Relaxed structures from a DFT study of an N dangling bond (backed by two Ga and one Al) near the interface of Si3N4 on the polar faces of Al0.25Ga0.75N

They can include metastable forms and reference structures, such as a clean host or a free molecule. Learned potentials proposed many of the starting structures, and made any amorphous part.

A reaction's end (Al20Ga55H23N146Si50), relaxed in r2SCAN:
294
Lattice="11.4786 0 0 -0.4415 11.4701 0 -0.3003 -0.2072 23.7841" pbc="T T T"
H 7.259 10.305 0.001
N 10.192 1.202 0.461
N 0.043 6.629 0.544
N 9.169 4.414 0.679
N 6.983 1.979 0.783
N 3.824 2.703 0.838
N 0.743 3.52 0.836
N 6.081 5.018 0.779
N 2.119 8.894 0.842
N 10.557 9.676 0.817
N 4.304 11.07 0.774
N 1.632 0.412 0.943
N 3.095 5.796 0.949
N 8.305 7.363 0.929
N 5.219 8.038 0.948
N 7.463 10.412 0.987
Ga 8.737 2.496 1.234
Al 0.4 1.675 1.347
Ga 10.143 7.856 1.337
Al 9.244 10.964 1.299
Ga 6.536 0.27 1.416
Ga 3.356 0.882 1.438
Ga 5.678 3.175 1.409
Ga 10.948 4.871 1.399
Ga 1.79 7.045 1.378
Al 0.831 10.184 1.407
Ga 2.572 4.089 1.458
Ga 7.827 5.562 1.456
Al 4.753 6.26 1.463
Ga 6.978 8.626 1.541
Ga 3.887 9.333 1.51
N 8.786 2.513 3.246
N 9.221 10.935 3.222
N 0.353 1.751 3.265
N 10.96 4.843 3.311
N 10.099 7.838 3.294
N 0.855 10.072 3.32
N 6.524 0.201 3.365
N 3.486 0.948 3.384
N 5.656 3.315 3.362
N 2.57 4.051 3.405
N 7.818 5.542 3.375
N 4.818 6.321 3.381
N 1.732 7.109 3.374
N 6.945 8.608 3.449
N 3.889 9.32 3.432
Ga 1.678 0.441 3.916
Ga 10.092 1.238 3.935
Ga 6.995 2.007 3.929
Al 3.036 5.823 3.929
Ga 10.541 9.648 3.926
Ga 3.895 2.748 3.99
Ga 0.799 3.513 3.965
Ga 9.198 4.281 3.951
Al 6.081 5.05 3.98
Ga -0.036 6.605 3.993
Ga 8.328 7.339 3.978
Al 5.211 8.074 4.014
Al 2.129 8.854 4
Ga 7.452 10.431 3.965
Ga 4.341 11.142 4.036
N 1.689 0.457 5.89
N 10.093 1.224 5.889
N 6.985 1.954 5.9
N 3.891 2.746 5.931
N 0.77 3.54 5.919
N 9.249 4.296 5.901
N 6.103 5.038 5.863
N 2.993 5.84 5.853
N -0.035 6.555 5.943
N 8.332 7.357 5.913
N 5.188 8.126 5.893
N 2.158 8.849 5.9
N 10.531 9.649 5.878
N 7.419 10.452 5.917
N 4.366 11.127 5.986
Al 6.545 0.21 6.531
Ga 8.759 2.495 6.511
Ga 5.666 3.254 6.534
Ga 2.565 4.047 6.524
Al 10.979 4.798 6.522
Ga 7.87 5.554 6.498
Ga 4.77 6.316 6.519
Al 1.717 7.092 6.494
Ga 10.11 7.871 6.531
Ga 6.973 8.641 6.504
Al 3.889 9.363 6.523
Ga 0.826 10.143 6.549
Ga 9.207 10.914 6.54
Ga 3.449 0.96 6.564
Ga 0.381 1.734 6.556
N 6.535 0.213 8.434
N 10.99 4.788 8.418
N 7.825 5.551 8.432
N 1.724 7.093 8.382
N 6.943 8.623 8.447
N 3.92 9.327 8.412
N 3.419 0.998 8.525
N 0.415 1.698 8.528
N 8.755 2.499 8.453
N 5.629 3.281 8.492
N 2.609 4.003 8.484
N 4.825 6.313 8.477
N 10.104 7.909 8.472
N 0.844 10.19 8.522
N 9.21 10.913 8.492
Ga 9.197 4.309 9.028
Al 6.105 5.03 9.05
Ga -0.041 6.6 9.026
Ga 8.313 7.357 9.014
Al 5.22 8.088 9.029
Ga 10.085 1.233 9.109
Ga 6.979 1.995 9.092
Al 3.896 2.754 9.103
Ga 0.839 3.514 9.133
Ga 3.019 5.812 9.09
Ga 2.151 8.855 9.112
Ga 7.426 10.406 9.083
Ga 4.307 11.132 9.065
Al 1.715 0.451 9.169
Ga 10.557 9.691 9.189
N 6.127 5 10.943
N -0.018 6.641 10.948
N 8.342 7.38 10.922
N 5.209 8.087 10.915
N 3.901 2.763 11.001
N 9.193 4.312 10.951
N 2.964 5.84 11.036
N 7.429 10.41 11.044
N 4.261 11.048 11.005
N 1.685 0.453 11.095
N 10.067 1.295 11.053
N 7.038 1.98 11.062
N 0.816 3.494 11.132
N 2.178 8.805 11.079
N 10.557 9.754 11.207
Ga 10.965 4.866 11.526
Ga 6.463 0.167 11.588
Al 8.785 2.579 11.578
Ga 5.668 3.228 11.629
Ga 7.859 5.62 11.582
Ga 4.782 6.272 11.554
Ga 10.097 7.9 11.6
Ga 6.982 8.596 11.561
Al 3.927 9.267 11.605
Ga 3.474 0.967 11.711
Al 0.35 1.706 11.655
Al 1.669 7.07 11.675
Ga 2.603 4.056 11.781
Ga 9.129 11.025 11.756
Ga 0.942 10.116 11.867
H 0.223 1.51 13.232
H 3.721 1.125 13.288
N 6.093 0.011 13.419
N 8.94 2.948 13.384
N 6.979 8.284 13.448
N 10.792 5.202 13.452
N 8.073 5.772 13.497
N 5.006 6.113 13.451
N 1.394 7.152 13.546
N 9.992 7.819 13.493
N 4.057 8.695 13.554
N 5.576 3.144 13.723
N 2.953 4.277 13.653
N 9.022 -0.001 13.8
N 1.574 9.832 13.811
H 6.549 3.395 13.938
H -0.018 4.536 13.871
Si 9.146 4.568 13.934
H 4.26 9.63 13.948
Si 8.395 7.417 14.004
Si 5.488 7.621 14.041
Si -0.214 6.843 14.114
Si 4.555 4.659 14.208
H 0.441 2.654 14.292
Si 2.382 8.345 14.313
Si 5.604 1.346 14.444
H 9.321 10.974 14.352
Si 6.956 11.187 14.48
Si 8.838 1.724 14.563
N 0.55 3.391 15.003
N 7.26 1.388 15.141
Si 2.173 3.9 15.115
Si 0.897 10.608 15.103
N 1.527 0.811 15.365
N 10.671 10.655 15.525
N 9.2 4.324 15.603
N 3.372 2.742 15.704
N 8.465 7.86 15.711
N 4.658 0.469 15.767
N 10.094 1.841 15.765
N 5.688 7.658 15.753
N 6.587 10.181 15.784
N 4.711 4.841 15.94
N -0.382 6.795 15.866
Si 10.614 3.462 16.027
N 2.805 8.049 16.003
Si -0.098 0.816 16.127
Si 3.023 1.181 16.136
H 9.039 5.118 16.209
N 1.952 5.256 16.238
Si 7.036 8.593 16.289
Si 9.807 7.591 16.746
Si 4.37 7.933 16.745
N 1.285 10.03 16.745
Si 4.541 3.351 16.834
Si 5.267 10.869 16.774
H 6.43 2.077 16.923
Si 3.443 5.398 17.047
Si 0.505 5.755 16.998
Si -0.367 10.208 17.145
Si 2.507 9.17 17.448
N 4.244 9.58 17.381
N 11.074 4.215 17.468
N 5.702 2.378 17.578
H 6.807 6.072 17.733
N 2.589 1.355 17.782
N 10.302 8.925 17.787
N -0.142 0.327 17.854
N 9.402 6.438 17.939
N 4.053 6.704 17.947
N 6.852 0.131 18.024
N 3.493 4.009 18.049
N 7.09 8.777 18.001
H 2.029 0.62 18.186
N 0.619 6.747 18.434
H 8.738 2.151 18.503
Si 7.939 6.015 18.673
Si 7.377 10.372 18.721
Si 2.673 2.734 18.786
Si 10.061 3.896 18.909
Si 5.914 1.289 19.006
N 9.639 2.217 18.971
N 8.357 4.448 19.218
Si 10.583 6.51 19.212
N 2.107 8.853 19.186
Si 10.361 0.697 19.267
N 8.982 10.683 19.346
Si 10.119 9.308 19.493
Si 6.51 8.142 19.564
Si 4.277 6.285 19.669
N 4.983 -0.059 19.805
N 1.309 3.032 19.826
Si 1.611 7.273 19.794
N 10.937 4.982 19.933
N 3.824 2.294 19.959
N 5.421 4.904 20.018
N 2.57 5.866 20.131
N 7.52 6.902 20.123
N 4.901 7.934 20.106
N 6.407 2.486 20.233
N 9.937 7.773 20.153
N 6.648 9.771 20.165
Si 7.101 4.063 20.301
N 2.143 0.321 20.362
Si 1.724 10.065 20.433
Si 1.133 4.659 20.47
N -0.022 9.899 20.451
Si 3.776 0.739 20.647
Si 4.893 3.364 20.607
Si 4.798 9.751 20.65
Si 1.127 1.598 20.904
N 10.985 0.952 20.988
H -0.384 10.706 20.974
Si 8.74 7.434 21.317
N 0.718 7.378 21.423
H 0.175 8.241 21.38
N 3.152 9.871 21.524
Si 7.303 10.165 21.741
N 8.356 0.356 21.974
N 7.324 4.354 22.047
N 8.354 8.884 22.115
N 0.779 4.836 22.184
N 9.547 6.061 22.223
N 5.557 10.18 22.248
N 4.055 0.923 22.331
H 7.541 0.91 22.262
N 4.499 3.589 22.267
Si 9.805 1.288 22.359
N 1.655 2.292 22.398
N 10.1 3.062 22.374
H 5.219 6 22.384
H 6.07 7.291 22.408
Si -0.154 6.251 22.505
H 6.501 7.873 22.568
Si 8.946 4.433 22.69
Si 5.721 4.699 22.816
Si 4.059 10.819 22.807
Si 3.405 2.386 22.903
Si 0.365 3.358 22.896
H 1.9 8.666 23.605
H 10.183 9.44 23.576
H 7.967 7.252 23.7
H 4.94 7.888 23.714

A reaction's end (Al20Ga55H23N146Si50), relaxed in r2SCAN:
294
Lattice="11.4786 0 0 -0.4415 11.4701 0 -0.3003 -0.2072 23.7841" pbc="T T T"
N 10.209 1.201 0.444
N 0.047 6.624 0.542
N 7.537 10.423 0.538
N 9.16 4.42 0.69
N 6.973 2.002 0.786
N 3.807 2.712 0.85
N 0.735 3.524 0.84
N 6.072 5.02 0.783
N 10.586 9.672 0.807
N 4.266 11.084 0.797
N 3.096 5.803 0.945
N 8.317 7.345 0.915
N 5.212 8.051 0.913
N 2.113 8.896 0.853
N 1.637 0.41 0.952
Ga 6.607 0.223 1.243
Ga 8.726 2.494 1.218
Al 9.22 10.965 1.224
Al 0.403 1.672 1.345
Ga 10.164 7.838 1.345
Ga 5.664 3.171 1.418
Ga 10.94 4.865 1.408
Ga 1.794 7.048 1.383
Ga 7.001 8.721 1.363
Al 0.85 10.192 1.448
Ga 3.355 0.895 1.468
Ga 2.565 4.1 1.465
Ga 7.812 5.556 1.478
Al 4.755 6.274 1.456
Ga 3.888 9.336 1.514
N 8.789 2.518 3.231
N 9.212 10.932 3.158
N 6.543 0.182 3.256
N 0.354 1.754 3.264
N 10.956 4.849 3.316
N 10.102 7.845 3.284
N 6.952 8.635 3.323
N 0.859 10.08 3.342
N 3.486 0.959 3.402
N 5.65 3.317 3.365
N 2.566 4.061 3.411
N 7.813 5.545 3.385
N 4.82 6.327 3.373
N 1.73 7.115 3.376
N 3.887 9.323 3.428
Ga 1.68 0.451 3.932
Ga 10.086 1.234 3.91
Ga 6.993 1.986 3.877
Al 3.038 5.833 3.932
Ga 8.31 7.364 3.935
Ga 10.533 9.66 3.911
Ga 7.449 10.43 3.915
Ga 3.893 2.758 3.998
Ga 0.795 3.517 3.968
Ga 9.194 4.282 3.953
Al 6.076 5.052 3.981
Ga -0.037 6.61 3.997
Al 5.231 8.089 3.971
Al 2.135 8.857 4.008
Ga 4.368 11.149 3.997
N 1.688 0.464 5.898
N 10.091 1.226 5.87
N 6.982 1.95 5.867
N 3.888 2.755 5.937
N 0.768 3.547 5.922
N 9.246 4.302 5.9
N 6.099 5.043 5.862
N 2.993 5.849 5.854
N -0.038 6.563 5.944
N 8.324 7.37 5.88
N 5.201 8.135 5.861
N 2.161 8.854 5.904
N 10.527 9.658 5.864
N 7.418 10.456 5.88
N 4.376 11.134 5.959
Al 6.548 0.213 6.514
Ga 8.751 2.496 6.496
Ga 5.67 3.254 6.525
Ga 2.564 4.056 6.529
Al 10.975 4.805 6.525
Ga 7.868 5.567 6.486
Ga 4.773 6.33 6.511
Al 1.716 7.099 6.498
Ga 10.1 7.88 6.519
Ga 6.975 8.652 6.492
Al 3.9 9.371 6.505
Ga 0.823 10.147 6.547
Ga 9.2 10.919 6.527
Ga 3.456 0.963 6.556
Ga 0.375 1.74 6.555
N 6.536 0.219 8.422
N 8.751 2.506 8.443
N 10.986 4.797 8.42
N 7.822 5.563 8.426
N 1.72 7.1 8.386
N 6.941 8.633 8.438
N 3.922 9.335 8.401
N 3.42 1.002 8.522
N 0.41 1.706 8.527
N 5.63 3.287 8.487
N 2.607 4.012 8.489
N 4.824 6.324 8.473
N 10.097 7.917 8.464
N 0.839 10.194 8.52
N 9.205 10.92 8.483
Ga 9.191 4.317 9.025
Al 6.102 5.039 9.048
Ga -0.047 6.611 9.029
Ga 8.308 7.367 9.016
Al 5.219 8.098 9.029
Ga 10.079 1.241 9.106
Ga 6.977 2 9.09
Al 3.896 2.76 9.101
Ga 0.836 3.523 9.134
Ga 3.018 5.821 9.094
Ga 2.153 8.864 9.11
Ga 7.423 10.414 9.083
Ga 4.31 11.138 9.064
Al 1.713 0.458 9.165
Ga 10.551 9.698 9.187
N 6.121 5.01 10.947
N 8.335 7.391 10.926
N 5.207 8.097 10.918
N 3.898 2.771 11.002
N 9.185 4.322 10.952
N 2.962 5.851 11.043
N -0.027 6.653 10.954
N 7.424 10.419 11.047
N 4.262 11.056 11.007
N 1.68 0.461 11.09
N 10.06 1.304 11.053
N 7.033 1.985 11.064
N 0.812 3.504 11.135
N 2.176 8.814 11.081
N 10.55 9.761 11.209
Ga 10.959 4.876 11.528
Ga 6.46 0.173 11.604
Al 8.779 2.588 11.582
Ga 5.664 3.235 11.632
Ga 7.853 5.631 11.59
Ga 4.78 6.285 11.568
Ga 10.088 7.91 11.614
Ga 6.977 8.605 11.573
Al 3.924 9.276 11.612
Ga 3.469 0.974 11.711
Al 0.346 1.714 11.653
Al 1.663 7.08 11.681
Ga 2.601 4.065 11.785
Ga 9.123 11.033 11.759
Ga 0.938 10.125 11.867
H 0.22 1.518 13.231
H 3.697 1.123 13.288
N 6.093 0.016 13.44
N 8.929 2.958 13.39
N 10.782 5.214 13.456
N 8.065 5.79 13.51
N 5.007 6.13 13.469
N 9.979 7.834 13.512
N 6.972 8.307 13.465
N 1.384 7.161 13.555
N 4.052 8.706 13.568
N 5.574 3.151 13.732
N 2.954 4.288 13.66
N 9.013 0.005 13.812
N 1.565 9.84 13.817
H 6.549 3.4 13.941
H -0.026 4.548 13.873
Si 9.136 4.58 13.94
Si 8.381 7.437 14.031
H 4.249 9.644 13.958
Si -0.225 6.854 14.123
Si 5.487 7.64 14.069
Si 4.557 4.67 14.217
H 0.438 2.665 14.298
Si 2.375 8.354 14.324
H 9.319 10.985 14.361
Si 5.611 1.353 14.47
Si 6.953 11.186 14.511
Si 8.833 1.731 14.569
N 0.548 3.404 15.006
Si 2.172 3.908 15.12
Si 0.885 10.616 15.108
N 7.26 1.396 15.164
N 1.52 0.818 15.371
N 10.659 10.664 15.533
N 9.195 4.334 15.609
N 3.371 2.748 15.71
N 8.448 7.882 15.747
N 4.662 0.478 15.792
N 10.091 1.851 15.769
N 5.688 7.683 15.785
N 6.59 10.2 15.835
N -0.394 6.801 15.878
Si 10.61 3.471 16.029
N 4.71 4.848 15.95
N 2.797 8.058 16.016
Si -0.105 0.823 16.137
Si 3.019 1.186 16.14
H 9.035 5.128 16.214
N 1.949 5.261 16.249
Si 7.028 8.617 16.367
N 1.269 10.036 16.749
Si 4.542 3.355 16.841
Si 9.799 7.601 16.763
Si 4.359 7.946 16.767
Si 5.269 10.88 16.824
H 6.438 2.083 16.965
Si 0.499 5.759 17.005
Si 3.442 5.403 17.058
Si -0.382 10.216 17.154
N 4.226 9.591 17.403
N 11.063 4.22 17.475
Si 2.492 9.182 17.457
N 5.697 2.384 17.603
N 2.574 1.36 17.782
H 6.783 6.09 17.75
N 10.296 8.931 17.806
N -0.157 0.334 17.864
N 9.385 6.45 17.958
N 4.045 6.709 17.964
N 6.828 0.125 18.11
N 3.494 4.013 18.058
N 7.057 8.801 18.094
H 2.001 0.633 18.182
H 8.751 2.148 18.442
N 0.609 6.749 18.442
Si 7.917 6.026 18.683
Si 2.686 2.731 18.788
Si 10.043 3.902 18.913
Si 7.334 10.38 18.888
Si 5.86 1.292 19.044
N 9.615 2.222 18.976
N 8.342 4.46 19.226
Si 10.576 6.513 19.22
N 2.074 8.864 19.19
Si 10.345 0.704 19.28
N 8.975 10.693 19.374
Si 10.094 9.325 19.503
Si 4.267 6.283 19.683
Si 6.492 8.172 19.665
N 1.344 3.045 19.843
Si 1.604 7.28 19.796
N 4.964 -0.093 19.855
N 3.879 2.252 19.918
N 10.929 4.981 19.94
N 5.413 4.888 20.029
N 2.558 5.869 20.138
N 7.494 6.886 20.16
N 9.915 7.78 20.165
N 4.873 7.92 20.155
N 2.112 0.331 20.345
N 6.423 2.47 20.272
Si 7.091 4.063 20.312
N 6.676 9.748 20.37
Si 1.68 10.072 20.44
Si 1.137 4.666 20.472
N -0.061 9.903 20.487
Si 4.895 3.346 20.627
Si 3.745 0.716 20.659
Si 4.783 9.74 20.711
Si 1.108 1.609 20.906
N 10.967 0.984 20.989
H -0.415 10.734 20.979
Si 8.737 7.345 21.293
N 0.702 7.375 21.422
H 0.167 8.245 21.385
H 7.671 0.937 21.451
N 3.058 9.861 21.545
N 8.328 0.383 22.012
N 7.311 4.367 22.057
N 0.776 4.834 22.186
N 9.544 6.051 22.231
N 8.322 8.809 22.201
N 3.991 0.916 22.343
N 4.475 3.574 22.273
H 6.041 7.241 22.35
N 5.396 10.131 22.33
Si 7.149 10.214 22.284
Si 9.766 1.3 22.383
N 1.63 2.291 22.407
N 10.081 3.074 22.382
H 5.171 5.976 22.385
Si -0.146 6.247 22.51
H 6.46 7.8 22.591
Si 8.929 4.419 22.707
Si 5.7 4.689 22.825
Si 3.918 10.8 22.84
Si 3.372 2.383 22.919
Si 0.348 3.361 22.9
H 8.791 8.767 23.094
H 1.888 8.678 23.615
H 10.442 9.491 23.58
H 7.993 7.068 23.687
H 4.854 7.895 23.68

A reaction's end (Al20Ga55H23N146Si50), relaxed in HSE06:
294
Lattice="11.4786 0 0 -0.4415 11.4701 0 -0.3003 -0.2072 23.7841" pbc="T T T"
H 7.282 10.3 0.005
N 10.195 1.203 0.462
N 0.041 6.63 0.538
N 9.17 4.414 0.677
N 6.986 1.978 0.804
N 3.825 2.703 0.836
N 0.746 3.521 0.834
N 6.083 5.016 0.778
N 10.558 9.677 0.828
N 4.307 11.065 0.768
N 8.306 7.364 0.932
N 2.118 8.896 0.852
N 1.633 0.411 0.958
N 3.095 5.797 0.97
N 5.223 8.037 0.958
N 7.467 10.409 0.992
Ga 8.741 2.495 1.237
Ga 10.143 7.856 1.341
Al 9.247 10.965 1.31
Ga 6.539 0.266 1.417
Ga 3.361 0.881 1.438
Al 0.402 1.675 1.351
Ga 5.678 3.177 1.411
Ga 10.95 4.871 1.395
Ga 1.787 7.046 1.381
Al 0.831 10.185 1.422
Ga 2.574 4.085 1.461
Ga 7.827 5.563 1.454
Al 4.755 6.258 1.47
Ga 3.888 9.33 1.513
Ga 6.981 8.624 1.55
N 8.789 2.513 3.249
N 9.222 10.934 3.23
N 0.354 1.752 3.269
N 10.96 4.843 3.308
N 10.099 7.836 3.299
N 0.856 10.071 3.331
N 6.524 0.198 3.368
N 3.491 0.948 3.384
N 5.656 3.314 3.365
N 2.57 4.048 3.408
N 7.821 5.541 3.375
N 4.821 6.32 3.388
N 1.73 7.109 3.377
N 3.891 9.32 3.435
N 6.947 8.608 3.457
Ga 1.682 0.442 3.915
Ga 10.094 1.238 3.938
Ga 6.997 2.006 3.927
Al 3.036 5.822 3.926
Ga 10.541 9.645 3.931
Ga 3.897 2.748 3.992
Ga 0.798 3.515 3.965
Ga 9.2 4.281 3.953
Al 6.084 5.048 3.983
Ga -0.036 6.603 3.996
Ga 8.328 7.336 3.983
Al 5.211 8.073 4.018
Al 2.132 8.85 4.004
Ga 7.451 10.431 3.97
Ga 4.343 11.14 4.04
N 1.691 0.457 5.89
N 10.094 1.223 5.891
N 6.986 1.952 5.9
N 3.891 2.745 5.933
N 0.771 3.539 5.92
N 9.249 4.295 5.902
N 6.104 5.036 5.866
N 2.995 5.838 5.852
N -0.035 6.554 5.945
N 8.332 7.355 5.917
N 5.19 8.124 5.897
N 2.159 8.848 5.904
N 10.531 9.647 5.882
N 7.42 10.451 5.922
N 4.367 11.126 5.989
Al 6.546 0.208 6.533
Ga 8.759 2.493 6.512
Ga 5.666 3.252 6.534
Ga 2.565 4.046 6.523
Al 10.98 4.796 6.525
Ga 7.871 5.552 6.5
Ga 4.77 6.315 6.517
Al 1.719 7.089 6.493
Ga 10.11 7.87 6.535
Ga 6.973 8.64 6.506
Al 3.892 9.36 6.524
Ga 0.827 10.143 6.548
Ga 9.208 10.913 6.543
Ga 3.449 0.959 6.565
Ga 0.382 1.733 6.556
N 6.536 0.212 8.437
N 10.989 4.786 8.42
N 7.825 5.549 8.435
N 1.724 7.091 8.382
N 6.944 8.622 8.45
N 3.92 9.325 8.414
N 3.421 0.996 8.526
N 0.414 1.696 8.526
N 8.756 2.497 8.454
N 5.63 3.279 8.491
N 2.609 4.003 8.483
N 4.825 6.311 8.476
N 10.104 7.907 8.476
N 0.843 10.187 8.52
N 9.209 10.911 8.495
Ga 9.197 4.306 9.029
Ga -0.041 6.598 9.025
Ga 8.312 7.355 9.016
Al 5.221 8.085 9.029
Ga 10.086 1.232 9.108
Ga 6.979 1.995 9.091
Al 3.895 2.753 9.102
Ga 0.841 3.511 9.13
Al 6.104 5.028 9.051
Ga 3.019 5.81 9.09
Ga 2.152 8.853 9.108
Ga 7.425 10.404 9.085
Ga 4.309 11.129 9.064
Al 1.715 0.449 9.167
Ga 10.557 9.69 9.19
N 6.126 4.997 10.944
N -0.02 6.638 10.949
N 8.341 7.377 10.924
N 5.21 8.082 10.916
N 3.901 2.761 11.001
N 9.194 4.31 10.952
N 2.963 5.839 11.036
N 7.429 10.408 11.048
N 4.264 11.043 11.004
N 1.684 0.449 11.089
N 10.066 1.292 11.051
N 7.037 1.978 11.061
N 0.818 3.494 11.126
N 2.176 8.803 11.075
N 10.555 9.751 11.209
Ga 10.967 4.862 11.525
Ga 6.463 0.165 11.591
Al 0.351 1.706 11.645
Al 8.785 2.577 11.576
Ga 5.667 3.225 11.627
Ga 7.859 5.616 11.581
Ga 4.781 6.268 11.556
Ga 10.096 7.896 11.601
Ga 6.981 8.592 11.563
Al 3.924 9.261 11.599
Ga 3.473 0.963 11.704
Al 1.667 7.069 11.674
Ga 2.603 4.054 11.779
Ga 9.129 11.025 11.753
Ga 0.94 10.114 11.864
H 0.233 1.509 13.224
H 3.706 1.119 13.286
N 6.096 0.026 13.424
N 8.942 2.946 13.382
N 10.795 5.197 13.452
N 8.076 5.765 13.495
N 5.009 6.102 13.453
N 1.387 7.155 13.546
N 9.986 7.81 13.493
N 6.975 8.274 13.45
N 4.054 8.685 13.552
N 5.571 3.139 13.73
N 2.949 4.278 13.655
N 9.021 0.006 13.806
N 1.571 9.831 13.81
H 6.542 3.394 13.942
H -0.019 4.534 13.876
Si 9.152 4.565 13.929
H 4.26 9.618 13.943
Si 8.391 7.407 14.005
Si 5.485 7.612 14.039
Si -0.219 6.839 14.112
Si 4.549 4.651 14.212
H 0.449 2.652 14.305
Si 2.379 8.346 14.311
H 9.319 10.985 14.358
Si 5.612 1.356 14.453
Si 6.956 11.198 14.486
Si 8.844 1.728 14.565
N 0.555 3.391 15.009
N 7.265 1.393 15.149
Si 2.175 3.907 15.121
Si 0.901 10.609 15.105
N 1.532 0.81 15.37
N 10.677 10.661 15.524
N 9.204 4.319 15.596
N 3.372 2.749 15.704
N 8.461 7.856 15.711
N 4.662 0.482 15.767
N 10.103 1.843 15.762
N 5.686 7.658 15.751
N 6.586 10.185 15.783
N 4.7 4.842 15.943
N -0.389 6.791 15.864
Si 10.617 3.463 16.026
N 2.805 8.051 16.003
Si -0.09 0.817 16.127
Si 3.027 1.188 16.138
H 9.039 5.109 16.203
N 1.945 5.257 16.246
Si 7.032 8.595 16.283
Si 9.805 7.588 16.745
Si 4.37 7.937 16.742
N 1.284 10.03 16.743
Si 4.534 3.353 16.838
Si 5.268 10.875 16.772
H 6.417 2.068 16.924
Si 0.493 5.755 16.999
Si 3.437 5.401 17.05
Si -0.367 10.209 17.143
Si 2.507 9.168 17.441
N 4.24 9.584 17.37
N 11.067 4.221 17.467
N 5.691 2.374 17.576
H 6.806 6.081 17.738
N 2.586 1.365 17.78
N 10.3 8.924 17.781
N -0.141 0.326 17.852
N 9.404 6.436 17.941
N 4.049 6.709 17.946
N 6.839 0.134 18.024
N 7.085 8.782 17.997
N 3.495 4.014 18.056
H 2.024 0.63 18.181
N 0.615 6.75 18.431
H 8.732 2.16 18.539
Si 7.941 6.02 18.675
Si 7.37 10.377 18.714
Si 2.679 2.735 18.79
Si 10.062 3.904 18.907
Si 5.898 1.295 19.006
N 9.649 2.224 18.97
N 8.359 4.453 19.221
Si 10.582 6.516 19.215
N 2.109 8.852 19.179
Si 10.365 0.7 19.266
N 8.979 10.688 19.337
Si 10.115 9.312 19.482
Si 6.509 8.145 19.558
Si 4.275 6.289 19.664
N 4.984 -0.059 19.804
N 1.317 3.039 19.83
Si 1.607 7.273 19.784
N 10.941 4.987 19.932
N 3.834 2.285 19.955
N 5.419 4.909 20.027
N 2.568 5.871 20.127
N 7.518 6.904 20.121
N 4.901 7.94 20.099
N 6.407 2.495 20.225
N 9.93 7.781 20.151
N 6.647 9.773 20.159
Si 7.097 4.074 20.301
N 2.142 0.324 20.355
N -0.021 9.903 20.433
Si 1.725 10.068 20.42
Si 1.136 4.667 20.469
Si 3.774 0.731 20.649
Si 4.895 3.363 20.608
Si 4.8 9.757 20.643
Si 1.13 1.604 20.902
N 10.989 0.953 20.989
H -0.379 10.709 20.956
Si 8.734 7.434 21.313
N 0.706 7.372 21.404
H 0.159 8.231 21.351
N 3.155 9.886 21.51
Si 7.303 10.163 21.735
N 8.365 0.348 21.98
N 7.326 4.353 22.045
N 8.341 8.877 22.117
H 7.551 0.906 22.248
N 0.777 4.836 22.183
N 9.544 6.06 22.218
N 5.557 10.184 22.238
N 4.051 0.923 22.331
N 4.501 3.586 22.267
Si 9.811 1.285 22.363
N 1.657 2.294 22.397
N 10.102 3.059 22.379
H 5.22 5.997 22.385
H 6.046 7.31 22.398
Si -0.162 6.248 22.495
H 6.483 7.89 22.561
Si 8.947 4.431 22.69
Si 5.723 4.696 22.813
Si 4.062 10.821 22.8
Si 3.406 2.386 22.901
Si 0.365 3.358 22.894
H 1.892 8.676 23.616
H 10.188 9.446 23.589
H 7.967 7.261 23.705
H 4.951 7.878 23.725
